Relaxed surfaces of Sr6Ge5N2 (Pmmn)

Miller indices refer to the conventional cell with roughly a = 4.0 Å, b = 17.9 Å, c = 9.1 Å. A slab's termination, or an adsorbate's site, needn't be the most stable one. Unless it was free, the lattice is the bulk crystal's, which may come from another functional.

A (001) slab (20 Ge, 8 N and 24 Sr atoms), relaxed in r2SCAN+rVV10:
52
Lattice="4.0077 0 0 0 17.912 0 0 0 31.4716" pbc="T T F"
Sr 3.006 1.132 7.683
Sr 3.006 7.824 7.683
Sr 1.002 4.478 8.114
Ge 3.006 11.033 8.282
Ge 3.006 15.835 8.282
Sr 1.002 13.434 8.614
N 3.006 2.984 9.246
N 3.006 5.972 9.246
Ge 1.002 9.825 9.152
Ge 1.002 17.043 9.152
Ge 3.006 4.478 10.416
Sr 1.002 1.989 10.874
Sr 1.002 6.967 10.874
Sr 3.006 10.9 11.6
Sr 3.006 15.968 11.6
Ge 1.002 13.434 11.889
N 1.002 11.949 13.066
N 1.002 14.919 13.066
Ge 3.006 1.014 13.357
Ge 3.006 7.942 13.357
Sr 3.006 4.478 13.53
Sr 3.006 13.434 14.271
Ge 1.002 2.157 14.433
Ge 1.002 6.799 14.433
Sr 1.002 10.134 14.705
Sr 1.002 16.734 14.705
Sr 3.006 1.178 16.767
Sr 3.006 7.778 16.767
Ge 3.006 11.113 17.039
Ge 3.006 15.755 17.039
Sr 1.002 4.478 17.201
Sr 1.002 13.434 17.941
Ge 1.002 9.97 18.114
Ge 1.002 16.898 18.114
N 3.006 2.993 18.406
N 3.006 5.963 18.406
Ge 3.006 4.478 19.583
Sr 1.002 1.944 19.871
Sr 1.002 7.012 19.871
Sr 3.006 10.945 20.598
Sr 3.006 15.923 20.598
Ge 1.002 13.434 21.055
N 1.002 11.94 22.225
N 1.002 14.928 22.225
Ge 3.006 0.869 22.32
Ge 3.006 8.087 22.32
Sr 3.006 4.478 22.858
Ge 1.002 2.077 23.19
Ge 1.002 6.879 23.19
Sr 3.006 13.434 23.357
Sr 1.002 10.088 23.789
Sr 1.002 16.78 23.789

A (001) slab (20 Ge, 8 N and 24 Sr atoms), relaxed in r2SCAN+rVV10:
52
Lattice="4.0077 0 0 0 17.912 0 0 0 32.8592" pbc="T T F"
Sr 3.006 10.999 7.949
Sr 3.006 15.869 7.949
Ge 1.002 13.434 8.031
N 1.002 11.911 9.238
N 1.002 14.957 9.238
Ge 3.006 1.05 9.45
Sr 3.006 4.478 9.516
Ge 3.006 7.906 9.45
Ge 1.002 2.166 10.537
Ge 1.002 6.79 10.537
Sr 3.006 13.434 10.471
Sr 1.002 10.085 10.915
Sr 1.002 16.783 10.915
Sr 3.006 1.197 12.917
Sr 3.006 7.759 12.917
Ge 3.006 11.095 13.203
Ge 3.006 15.773 13.203
Sr 1.002 4.478 13.314
Sr 1.002 13.434 14.1
Ge 1.002 9.947 14.287
Ge 1.002 16.921 14.287
N 3.006 2.988 14.538
N 3.006 5.968 14.538
Ge 3.006 4.478 15.685
Sr 1.002 1.97 16.088
Sr 1.002 6.986 16.088
Sr 3.006 10.926 16.771
Sr 3.006 15.941 16.771
Ge 1.002 13.434 17.174
N 1.002 11.944 18.321
N 1.002 14.924 18.321
Ge 3.006 0.991 18.572
Ge 3.006 7.965 18.572
Sr 3.006 4.478 18.76
Sr 3.006 13.434 19.545
Ge 1.002 2.139 19.656
Ge 1.002 6.817 19.656
Sr 1.002 10.153 19.942
Sr 1.002 16.715 19.942
Sr 3.006 1.129 21.944
Sr 3.006 7.827 21.944
Ge 3.006 11.122 22.322
Ge 3.006 15.746 22.322
Sr 1.002 4.478 22.388
Sr 1.002 13.434 23.344
Ge 1.002 10.006 23.409
Ge 1.002 16.862 23.409
N 3.006 2.955 23.621
N 3.006 6.001 23.621
Ge 3.006 4.478 24.828
Sr 1.002 2.043 24.91
Sr 1.002 6.913 24.91

A (021) slab (20 Ge, 8 N and 24 Sr atoms), relaxed in r2SCAN+rVV10:
52
Lattice="4.0077 0 0 0 25.4847 0 0 0 26.677" pbc="T T F"
Ge 1.002 22.876 7.697
Ge 3.006 21.385 7.815
N 3.006 2.947 7.861
Sr 1.002 1.045 7.977
Sr 1.002 4.611 8.136
Sr 1.002 14.041 8.429
Sr 1.002 9.55 8.613
Sr 3.006 18.027 8.563
Ge 3.006 7.114 9.255
Ge 3.006 11.893 9.552
Ge 3.006 2.672 9.709
N 3.006 0.812 9.937
Sr 3.006 23.893 10.021
N 1.002 18.235 10.225
Sr 1.002 20.711 10.243
Ge 1.002 16.354 10.521
Ge 1.002 7.13 10.82
Ge 1.002 11.872 11.13
Sr 1.002 1.171 11.744
Sr 3.006 9.423 11.815
Sr 3.006 4.834 11.877
Sr 3.006 14.354 12.079
Sr 3.006 18.042 12.207
N 1.002 16.19 12.416
Ge 1.002 23.246 12.496
Ge 3.006 21.669 12.554
Ge 1.002 3.816 14.123
Ge 3.006 2.239 14.181
N 3.006 9.295 14.261
Sr 1.002 7.442 14.47
Sr 1.002 11.13 14.598
Sr 1.002 20.651 14.8
Sr 1.002 16.062 14.862
Sr 3.006 24.313 14.933
Ge 3.006 13.612 15.547
Ge 3.006 18.355 15.857
Ge 3.006 9.13 16.156
Sr 3.006 4.774 16.434
N 3.006 7.25 16.452
Sr 1.002 1.592 16.656
N 1.002 24.672 16.74
Ge 1.002 22.813 16.968
Ge 1.002 13.592 17.125
Ge 1.002 18.371 17.422
Sr 1.002 7.458 18.114
Sr 3.006 15.935 18.064
Sr 3.006 11.444 18.248
Sr 3.006 20.874 18.541
Sr 3.006 24.439 18.7
N 1.002 22.537 18.816
Ge 1.002 4.1 18.862
Ge 3.006 2.608 18.98

A (010) slab (10 Ge, 4 N and 12 Sr atoms), relaxed in r2SCAN+rVV10:
26
Lattice="4.0077 0 0 0 9.0641 0 0 0 31.3328" pbc="T T F"
Sr 1.002 3.467 7.808
Ge 1.002 6.806 7.96
Sr 3.006 0.157 8.699
Ge 3.006 5.675 8.958
N 1.002 1.795 9.574
Ge 1.002 0.693 11.131
Sr 3.006 3.021 11.088
Sr 1.002 6.648 11.304
N 1.002 1.897 12.59
Ge 3.006 5.902 13.608
Sr 3.006 0.347 13.657
Sr 1.002 3.511 14.425
Ge 1.002 6.956 14.758
Ge 3.006 2.108 16.575
Sr 3.006 5.553 16.908
Ge 1.002 3.162 17.724
Sr 1.002 8.717 17.676
N 3.006 7.167 18.743
Sr 3.006 2.416 20.029
Sr 1.002 6.043 20.244
Ge 3.006 8.371 20.202
N 3.006 7.269 21.759
Ge 1.002 3.389 22.375
Sr 1.002 8.907 22.634
Ge 3.006 2.258 23.373
Sr 3.006 5.597 23.525

A (012) slab (30 Ge, 12 N and 36 Sr atoms), relaxed in r2SCAN+rVV10 with the first 28 atoms held:
78
Lattice="4.0077 0 0 0 36.9528 0 0 0 28.3299" pbc="T T F"
Ge 1.002 9.116 11.843
Ge 3.006 25.614 12.094
Sr 1.002 3.588 12.286
Sr 3.006 0.284 12.676
Sr 3.006 15.535 12.776
Sr 1.002 28.05 12.879
N 3.006 5.325 13.073
Sr 3.006 22.283 13.148
Ge 1.002 24.759 13.407
N 3.006 2.434 13.804
Ge 1.002 13.202 13.77
Ge 3.006 18.85 13.805
Ge 3.006 34.09 13.776
Sr 3.006 10.676 14.006
Sr 1.002 6.689 14.324
N 1.002 14.931 14.525
Ge 1.002 35.467 14.525
Ge 3.006 4.163 14.559
Ge 1.002 20.228 14.554
Ge 3.006 29.559 14.923
Sr 1.002 32.035 15.181
N 1.002 12.039 15.257
Sr 3.006 26.267 15.451
Sr 1.002 1.83 15.554
Sr 1.002 17.08 15.654
Sr 3.006 13.777 16.044
Ge 1.002 28.704 16.236
Ge 3.006 8.249 16.487
Ge 3.006 5.932 7.825
Sr 1.002 21.114 7.913
Sr 3.006 17.649 8.226
Sr 1.002 8.368 8.447
Sr 3.006 2.658 8.641
Sr 3.006 32.958 8.616
N 3.006 22.675 8.784
Ge 1.002 5.118 9.148
Ge 1.002 30.624 9.293
N 3.006 19.758 9.365
Ge 3.006 36.265 9.358
Ge 3.006 14.624 9.58
Sr 3.006 28.245 9.693
Sr 1.002 24.001 9.853
Ge 1.002 0.651 10.142
Ge 1.002 16.003 10.136
N 1.002 32.383 10.093
Ge 3.006 21.454 10.201
Ge 3.006 9.914 10.489
Sr 1.002 12.423 10.584
N 1.002 29.437 10.83
Sr 3.006 6.684 11.115
Sr 1.002 19.176 11.159
Sr 1.002 34.52 11.306
Sr 3.006 31.184 11.654
Sr 1.002 23.133 16.676
Sr 3.006 19.798 17.024
Sr 1.002 10.68 17.215
Sr 3.006 35.141 17.171
N 3.006 24.881 17.5
Sr 3.006 4.942 17.746
Ge 1.002 7.45 17.84
Ge 1.002 32.864 18.128
Ge 3.006 1.362 18.194
Ge 3.006 16.714 18.188
N 3.006 21.935 18.237
Sr 3.006 30.316 18.476
Sr 1.002 26.073 18.637
Ge 1.002 2.741 18.75
Ge 1.002 18.052 18.972
Ge 3.006 23.693 19.037
N 1.002 34.56 18.965
Ge 3.006 12.247 19.182
N 1.002 31.643 19.546
Sr 1.002 14.707 19.689
Sr 1.002 21.359 19.714
Sr 3.006 8.997 19.883
Sr 1.002 36.669 20.104
Sr 3.006 33.204 20.417
Ge 1.002 11.433 20.505
